Relaxed surfaces of Sr3La2Te2O12 (P21/c)

Miller indices refer to the conventional cell with roughly a = 10.2 Å, b = 6.0 Å, c = 10.0 Å, beta = 110.0°. A slab's termination, or an adsorbate's site, needn't be the most stable one. Unless it was free, the lattice is the bulk crystal's, which may come from another functional.

A (11-1) slab (12 La, 72 O, 18 Sr and 12 Te atoms), relaxed in r2SCAN with the first 40 atoms held:
114
Lattice="11.4581 0 0 5.6854 10.2428 0 0 0 30.3492" pbc="T T F"
Sr 5.729 3.642 12.723
Sr 14.301 8.763 12.723
Sr 8.907 1.957 13.538
O 16.277 10.053 13.467
La 2.864 1.548 13.66
O 10.479 10.022 13.658
O 14.992 6.689 13.871
O 9.164 6.826 13.89
O 7.053 5.231 14.002
Sr 6.021 7.496 14.101
O 12.051 1.965 14.24
O 3.753 3.982 14.172
O 9.551 4.174 14.198
O 12.713 5.14 14.188
O 6.42 1.943 14.377
La 11.436 7.262 14.457
O 12.977 9.529 14.614
O 7.317 9.734 14.58
Te 5.788 0.335 15.199
Te 11.443 0.348 15.15
Te 14.36 5.438 15.174
Te 8.557 5.488 15.176
O 9.939 1.397 15.736
O 4.141 1.192 15.769
La 11.48 3.664 15.892
O 5.038 8.983 15.972
O 10.866 8.961 16.109
Sr 5.438 3.43 16.248
O 10.203 5.786 16.161
O 13.365 6.752 16.152
O 7.705 6.944 16.177
O 4.405 5.695 16.347
O 2.294 4.1 16.459
O 7.924 4.237 16.478
O 0.979 0.904 16.691
La 8.594 9.378 16.689
Sr 14.009 8.969 16.811
O 6.639 0.873 16.882
Sr 8.615 2.163 17.626
Sr 5.729 7.284 17.626
O 4.652 6.857 8.485
Sr 3.227 4.938 8.619
O 3.938 2.698 8.71
O 10.455 6.141 8.89
O 8.938 3.184 8.994
La 8.772 8.17 8.978
Sr 14.205 8.604 8.975
O 1.163 1.626 9.146
Sr 6.342 3.664 9.091
O 9.583 0.471 9.345
O 6.898 1.366 9.415
O 11.706 8.557 9.409
La 11.212 3.631 9.536
O 7.276 6.035 9.462
O 3.517 0.112 9.584
O 6.561 8.574 9.555
O 13.134 6.299 9.676
Te 2.866 1.857 10.05
Te 5.669 6.922 10.12
Te 8.523 1.788 10.241
Te 11.449 6.93 10.332
O 2.099 3.603 10.431
O 4.845 5.216 10.594
La 11.405 0.082 10.934
O 15.733 8.051 10.885
O 9.73 7.626 10.998
O 10.187 2.255 11.201
Sr 11.219 10.233 11.18
O 7.677 3.252 11.349
O 11.109 5.281 11.308
O 4.225 2.132 11.448
O 8.094 0.535 11.633
O 1.935 1.025 11.581
La 8.607 5.603 11.823
O 6.596 6.988 11.802
Sr 13.883 5.363 11.957
O 12.313 7.583 11.958
O 10.572 3.299 18.499
La 14.273 5.309 18.528
O 4.674 3.436 18.58
Sr 8.88 5.497 18.553
O 9.312 0.026 18.729
O 9.367 10.202 18.78
O 7.137 8.876 18.947
Sr 11.716 0.837 18.961
O 15.168 7.587 19.065
O 6.34 5.582 19.152
O 11.926 5.575 19.17
O 12.693 8.777 19.168
La 5.839 0.635 19.404
O 7.242 2.943 19.392
O 13.102 3.172 19.37
O 9.384 7.54 19.606
Te 11.463 3.924 20.135
Te 5.761 3.988 20.056
Te 14.39 9.089 20.147
Te 8.583 9.151 20.239
O 4.113 4.879 20.671
O 9.885 4.736 20.762
La 11.52 7.273 20.822
O 2.163 0.653 20.853
O 7.868 0.373 20.962
O 5.151 2.373 20.998
O 11.064 2.236 21.068
Sr 5.603 6.962 21.1
O 16.058 9.249 21.081
O 10.266 9.403 21.148
La 2.889 2.874 21.286
O 13.721 7.819 21.395
Sr 8.486 2.747 21.464
O 6.712 4.541 21.585
O 12.559 4.528 21.586
O 7.521 8.446 21.668
Sr 0.389 0.166 22.294

A (100) slab (8 La, 48 O, 12 Sr and 8 Te atoms), relaxed in r2SCAN with the first 38 atoms held:
76
Lattice="6.1077 0 0 0 10.0467 0 0 0 34.3956" pbc="T T F"
O 5.89 4.401 13.317
O 3.272 9.424 13.317
La 5.611 0.016 13.567
La 3.55 5.039 13.567
O 0.984 2.013 13.725
O 2.069 7.036 13.725
O 4.555 2.286 14.33
O 4.607 7.309 14.33
Te 0.016 3.243 14.872
Te 3.038 8.267 14.872
O 1.688 4.201 15.24
O 1.366 9.224 15.24
Sr 2.703 1.521 15.654
Sr 0.351 6.545 15.654
O 5.028 4.511 15.82
O 4.133 9.535 15.82
O 0.315 2.149 16.413
O 2.739 7.173 16.413
Sr 3.054 4.852 17.198
Sr 0 9.876 17.198
O 3.369 2.532 17.983
O 5.793 7.555 17.983
O 1.974 0.17 18.576
O 1.08 5.193 18.576
Sr 5.757 3.16 18.742
Sr 3.405 8.183 18.742
O 4.742 0.48 19.155
O 4.42 5.504 19.155
Te 3.07 1.438 19.523
Te 6.092 6.461 19.523
O 1.501 2.395 20.066
O 1.553 7.418 20.066
O 4.038 2.668 20.671
O 5.123 7.692 20.671
La 2.557 4.666 20.829
La 0.496 9.689 20.829
O 2.836 0.28 21.078
O 0.218 5.303 21.078
Sr 6.047 3.676 8.137
O 4.152 5.494 8.414
O 5.923 1.426 8.896
O 2.144 3.532 9.067
O 1.191 8.951 9.201
Sr 5.694 7.06 9.544
Sr 3.423 1.496 9.648
O 4.469 9.217 9.713
O 1.672 6.02 9.922
Te 3.201 4.892 9.964
O 4.746 3.694 10.121
Te 0.046 0.022 10.189
O 1.589 0.859 10.999
O 4.003 6.225 11.154
La 2.588 8.241 11.326
O 5.12 1.084 11.465
La 0.513 3.048 11.517
O 2.648 4.035 11.644
O 0.202 8.712 11.632
O 5.702 0.646 22.752
O 3.256 6.016 22.763
La 3.567 1.633 22.879
O 2.066 3.597 22.931
La 5.642 6.487 23.07
O 0.949 8.503 23.242
O 4.643 3.822 23.396
Te 3.1 4.659 24.207
O 1.692 0.987 24.274
Te 0.148 9.836 24.432
O 4.726 8.708 24.473
Sr 0.369 3.185 24.748
O 1.415 5.51 24.682
Sr 2.64 7.668 24.851
O 4.245 5.776 25.195
O 5.198 1.149 25.328
O 2.869 3.255 25.5
O 1.098 9.234 25.982
Sr 2.994 1.005 26.259

A (11-1) slab (12 La, 72 O, 18 Sr and 12 Te atoms), relaxed in r2SCAN with the first 38 atoms held:
114
Lattice="11.4581 0 0 5.6854 10.2428 0 0 0 29.6053" pbc="T T F"
O 16.277 10.053 12.723
Sr 8.907 1.957 12.794
La 2.864 1.548 12.916
O 10.479 10.022 12.914
O 14.992 6.689 13.127
O 9.164 6.826 13.146
O 7.053 5.231 13.258
O 3.753 3.982 13.428
O 12.713 5.14 13.444
Sr 6.021 7.496 13.357
O 12.051 1.965 13.496
O 9.551 4.174 13.454
O 6.42 1.943 13.633
La 11.436 7.262 13.713
O 7.317 9.734 13.836
O 12.977 9.529 13.87
Te 11.443 0.348 14.406
Te 14.36 5.438 14.43
Te 8.557 5.488 14.432
Te 5.788 0.335 14.455
O 4.141 1.192 15.025
O 9.939 1.397 14.992
La 11.48 3.664 15.148
O 5.038 8.983 15.228
O 10.203 5.786 15.417
O 13.365 6.752 15.408
O 7.705 6.944 15.433
O 10.866 8.961 15.365
Sr 5.438 3.43 15.504
O 4.405 5.695 15.603
O 2.294 4.1 15.715
O 7.924 4.237 15.734
O 0.979 0.904 15.947
La 8.594 9.378 15.945
O 6.639 0.873 16.138
Sr 14.009 8.969 16.067
Sr 8.615 2.163 16.882
Sr 5.729 7.284 16.882
O 4.759 6.413 7.961
O 10.529 7.12 8.025
Sr 14.447 8.232 8.032
Sr 5.578 3.985 8.194
O 9.221 3.154 8.288
La 8.665 8.497 8.434
O 3.309 3.284 8.502
O 1.092 1.516 8.633
O 6.252 8.655 8.583
O 9.242 0.351 8.746
O 3.71 0.486 8.686
O 6.733 1.916 8.823
La 11.442 3.651 8.915
O 7.422 6.251 8.86
O 12.88 5.95 8.998
O 12.504 8.636 9.34
Te 8.473 1.938 9.538
Te 5.736 6.995 9.465
Te 2.73 1.874 9.581
Te 11.495 7.065 9.676
La 11.353 0.051 10.242
O 15.638 7.921 10.163
O 10.647 5.41 10.276
Sr 5.518 0.154 10.387
O 5.298 5.333 10.364
O 9.927 8.008 10.369
O 10.194 2.108 10.508
O 13.14 3.111 10.666
O 7.928 3.429 10.756
O 2.172 0.473 10.861
O 4.159 2.176 10.911
Sr 14.209 5.28 10.95
O 7.864 0.774 10.998
La 8.494 5.742 10.983
O 6.714 7.599 11.028
O 12.297 7.163 11.496
Sr 14.111 8.786 11.745
Sr 5.805 3.576 11.879
La 14.179 5.334 17.624
Sr 9.076 5.553 17.613
O 4.757 4.002 17.871
O 10.448 3.224 18.043
O 9.167 0.16 18.092
Sr 11.732 0.854 18.229
O 9.432 9.943 18.156
O 7.102 8.865 18.317
O 11.702 5.59 18.443
O 15.221 7.7 18.372
O 12.678 8.654 18.441
La 5.815 0.599 18.493
O 7.146 2.907 18.645
O 13.098 3.265 18.705
O 6.555 5.72 19.075
O 9.191 7.306 19.241
Te 14.316 9.143 19.42
Te 5.778 3.986 19.477
Te 11.453 3.974 19.512
Te 8.511 9.074 19.624
O 4.926 2.299 19.992
La 11.617 7.305 20.135
O 2.164 0.585 20.192
O 7.557 0.231 20.257
O 9.842 4.673 20.261
O 4.21 4.817 20.319
O 15.908 9.554 20.419
O 11.275 2.308 20.519
Sr 8.637 2.36 20.531
Sr 4.942 7.12 20.476
O 10.154 9.207 20.613
La 2.814 2.906 20.671
O 13.886 7.769 20.687
O 12.55 4.778 20.851
Sr 8.12 6.014 21.044
O 6.822 4.004 21.098
O 7.334 8.341 21.054
Sr 0.421 0.181 21.714

A (010) slab (8 La, 48 O, 12 Sr and 8 Te atoms), relaxed in r2SCAN with the first 30 atoms held:
76
Lattice="9.9968 0 0 3.4802 9.4246 0 0 0 27.8032" pbc="T T F"
La 11.95 8.342 11.878
Sr 4.704 3.66 12.024
O 6.939 7.52 12.059
O 10.222 2.945 12.157
Sr 4.998 0 12.375
Te 8.363 2.398 12.39
Te 5.114 7.027 12.359
O 3.255 6.48 12.593
O 6.538 1.905 12.69
Sr 8.773 5.765 12.726
La 1.527 1.083 12.871
O 9.013 0.846 13.359
O 5.564 5.51 13.454
O 10.089 8.135 13.741
O 3.197 3.401 13.876
O 4.937 8.113 13.928
O 8.349 3.423 14.062
O 3.824 0.797 14.349
O 10.753 5.558 14.444
La 3.267 5.795 14.932
Sr 7.033 1.053 15.078
O 8.278 6.617 15.113
O 1.515 1.767 15.21
Te 3.374 2.315 15.444
Sr 6.738 4.712 15.429
Te 10.103 7.11 15.413
O 11.962 7.657 15.647
O 5.199 2.807 15.744
Sr 6.444 8.372 15.779
La 10.21 3.629 15.925
O 5.079 6.37 8.057
O 8.296 2.935 8.385
O 4.33 0.569 8.517
O 10.59 5.434 8.555
Sr 6.949 1.044 8.938
La 3.289 5.961 8.997
O 11.641 7.864 8.993
O 1.773 1.224 9.102
Sr 6.794 4.712 9.051
O 8.25 6.75 9.131
O 2.68 3.667 9.243
Sr 6.175 8.177 9.302
Te 3.485 1.972 9.388
La 10.07 3.121 9.532
Te 10.052 6.938 9.534
O 5.173 2.851 9.576
O 9.727 8.578 10.504
O 8.538 1.241 10.828
O 5.108 5.91 10.774
O 10.62 6.181 11.136
O 3.42 1.569 11.237
O 7.884 3.904 11.293
O 4.429 8.524 11.308
O 2.689 3.811 16.495
O 9.624 8.616 16.51
O 5.161 6.281 16.566
O 8.88 1.469 16.667
O 3.368 1.198 17.029
O 10.278 5.954 16.975
O 7.987 3.866 17.299
O 6.914 7.563 18.227
Te 8.312 2.225 18.269
La 11.81 7.833 18.271
Te 5.225 6.684 18.416
Sr 4.435 3.465 18.501
O 4.42 8.379 18.56
O 6.51 2.037 18.673
O 3.513 5.936 18.702
Sr 5.054 0 18.752
La 1.549 1.248 18.807
O 9.901 3.152 18.81
Sr 8.689 5.756 18.865
O 8.85 0.721 19.249
O 6.07 5.281 19.287
O 10.036 7.647 19.418
O 3.339 1.658 19.746

A (001) slab (16 La, 96 O, 24 Sr and 16 Te atoms), relaxed in r2SCAN with the first 78 atoms held:
152
Lattice="9.9968 0 0 0 12.2155 0 0 0 34.4892" pbc="T T F"
Sr 6.738 0 12.532
Sr 6.738 6.108 12.532
O 5.564 4.133 13.33
O 5.564 10.241 13.33
O 0.756 5.123 13.378
O 0.756 11.231 13.378
Sr 8.773 3.405 13.585
La 3.267 5.611 13.615
Sr 8.773 9.513 13.585
La 3.267 11.719 13.615
O 5.128 1.366 13.821
O 0.283 1.553 13.844
O 5.128 7.474 13.821
O 0.283 7.661 13.844
O 3.255 3.272 14.3
O 3.255 9.38 14.3
O 8.278 5.793 14.437
O 8.278 11.9 14.437
Te 5.114 3.038 14.847
Te 5.114 9.146 14.847
Te 0.106 6.092 14.93
Te 0.106 12.2 14.93
O 6.939 2.739 15.34
O 6.939 8.846 15.34
O 1.966 0.218 15.477
O 1.966 6.326 15.477
O 4.937 4.607 15.933
O 4.937 10.715 15.933
O 0.092 4.42 15.955
O 0.092 10.528 15.955
Sr 6.444 0.351 16.192
La 1.953 2.557 16.162
Sr 6.444 6.459 16.192
La 1.953 8.665 16.162
O 9.653 1.08 16.447
O 4.464 2.069 16.399
O 9.653 7.187 16.447
O 4.464 8.177 16.399
Sr 8.479 3.054 17.245
Sr 8.479 9.162 17.245
O 7.304 5.028 18.042
O 7.304 11.136 18.042
O 2.496 4.038 18.09
O 2.496 10.146 18.09
La 5.007 3.55 18.327
Sr 0.517 5.757 18.297
La 5.007 9.658 18.327
Sr 0.517 11.865 18.297
O 6.868 1.688 18.534
O 6.868 7.795 18.534
O 2.023 1.501 18.556
O 2.023 7.609 18.556
O 4.995 5.89 19.012
O 4.995 11.997 19.012
O 0.022 3.369 19.15
O 0.022 9.477 19.15
Te 6.855 0.016 19.559
Te 1.846 3.07 19.642
Te 6.855 6.123 19.559
Te 1.846 9.177 19.642
O 8.679 0.315 20.052
O 8.679 6.423 20.052
O 3.706 2.836 20.19
O 3.706 8.943 20.19
O 6.677 4.555 20.645
O 6.677 10.662 20.645
O 1.832 4.742 20.668
O 1.832 10.849 20.668
La 3.693 0.496 20.874
Sr 8.184 2.703 20.904
La 3.693 6.604 20.874
Sr 8.184 8.811 20.904
O 6.204 0.984 21.111
O 6.204 7.092 21.111
O 1.396 1.974 21.16
O 1.396 8.082 21.16
Sr 0.222 0 21.957
Sr 0.222 6.108 21.957
Sr 4.855 8.833 7.975
O 4.55 6.295 8.123
O 3.754 10.895 8.59
O 9.13 9.898 8.768
O 9.293 4.187 8.865
Sr 6.853 5.499 8.934
O 3.418 1.577 9.064
La 1.7 3.278 9.055
O 1.749 5.777 9.118
Sr 7.349 11.945 9.104
O 9.077 1.427 9.314
O 6.53 9.471 9.468
La 1.47 9.668 9.471
O 6.778 3.124 9.555
O 8.374 7.257 9.561
O 3.269 8.094 9.551
O 1.497 11.96 9.64
Te 3.534 6.163 9.75
O 3.653 4.26 9.956
Te 3.425 12.155 10.021
Te 8.551 3.042 10.19
Te 8.254 9.035 10.242
O 5.283 0.164 10.514
O 5.195 6.396 10.695
O 0.418 3.026 10.971
O 0.045 8.671 11.023
La 0.233 6.22 11.148
O 8.326 10.859 11.13
Sr 4.931 2.639 11.197
O 3.163 10.616 11.211
O 8.267 4.638 11.313
La 0.287 0.585 11.523
O 2.65 6.378 11.501
Sr 4.861 8.824 11.491
O 2.853 0.951 11.616
O 8.029 1.909 11.699
O 7.432 8.373 11.825
O 9.525 3.842 22.665
O 8.929 10.306 22.791
O 4.108 11.264 22.874
Sr 2.099 3.391 22.999
O 4.31 5.838 22.988
La 6.674 11.631 22.967
O 8.69 7.577 23.176
O 3.797 1.599 23.278
La 6.727 5.996 23.341
Sr 2.029 9.576 23.292
O 8.631 1.357 23.359
O 6.915 3.545 23.466
O 6.542 9.189 23.518
O 1.766 5.82 23.794
O 1.677 12.052 23.975
Te 8.703 3.181 24.247
Te 8.407 9.173 24.299
Te 3.535 0.06 24.469
O 3.307 7.955 24.533
Te 3.426 6.052 24.739
O 5.464 0.255 24.849
O 3.692 4.121 24.938
O 8.584 4.959 24.929
O 0.183 9.091 24.934
La 5.49 2.548 25.018
O 0.431 2.744 25.021
O 7.88 10.789 25.175
Sr 9.608 0.271 25.385
O 5.212 6.439 25.372
La 5.26 8.937 25.435
O 3.542 10.639 25.425
Sr 0.108 6.716 25.555
O 7.664 8.028 25.624
O 7.827 2.318 25.721
O 3.207 1.32 25.9
O 2.41 5.92 26.366
Sr 2.106 3.382 26.515
